Relaxed crystal structures

Zn2Mo3O8 (P3m1), relaxed in r2SCAN+U:
{"group": "P3m1", "cell": {"a": 5.755, "c": 5.046}, "sites": [["Zn", "1a", 0, 0, 0], ["Zn", "1c", "2/3", "1/3", 0.9797], ["Mo", "3d", 0.4772, 0.5228, 0.5261], ["O", "1b", "1/3", "2/3", 0.8064], ["O", "1c", "2/3", "1/3", 0.3405], ["O", "3d", 0.1665, 0.8335, 0.2924], ["O", "3d", 0.8283, 0.1717, 0.7548]]}

NaOsMoO6 (P3), relaxed in r2SCAN+U:
{"group": "P3", "cell": {"a": 5.205, "c": 4.983}, "sites": [["Na", "1a", 0, 0, 0], ["Os", "1b", "1/3", "2/3", 0.4677], ["Mo", "1c", "2/3", "1/3", 0.5169], ["O", "3d", 0.3868, 0.0068, 0.2747], ["O", "3d", 0.6293, 0.0016, 0.6947]]}

YMo(BO3)2 (R-3), relaxed in r2SCAN+U:
{"group": "R-3", "cell": {"a": 4.888, "c": 15.966}, "sites": [["Y", "3a", 0, 0, 0], ["Mo", "3b", 0, 0, 0.5], ["B", "6c", 0, 0, 0.2446], ["O", "18f", 0.2743, -0.0139, 0.2464]]}
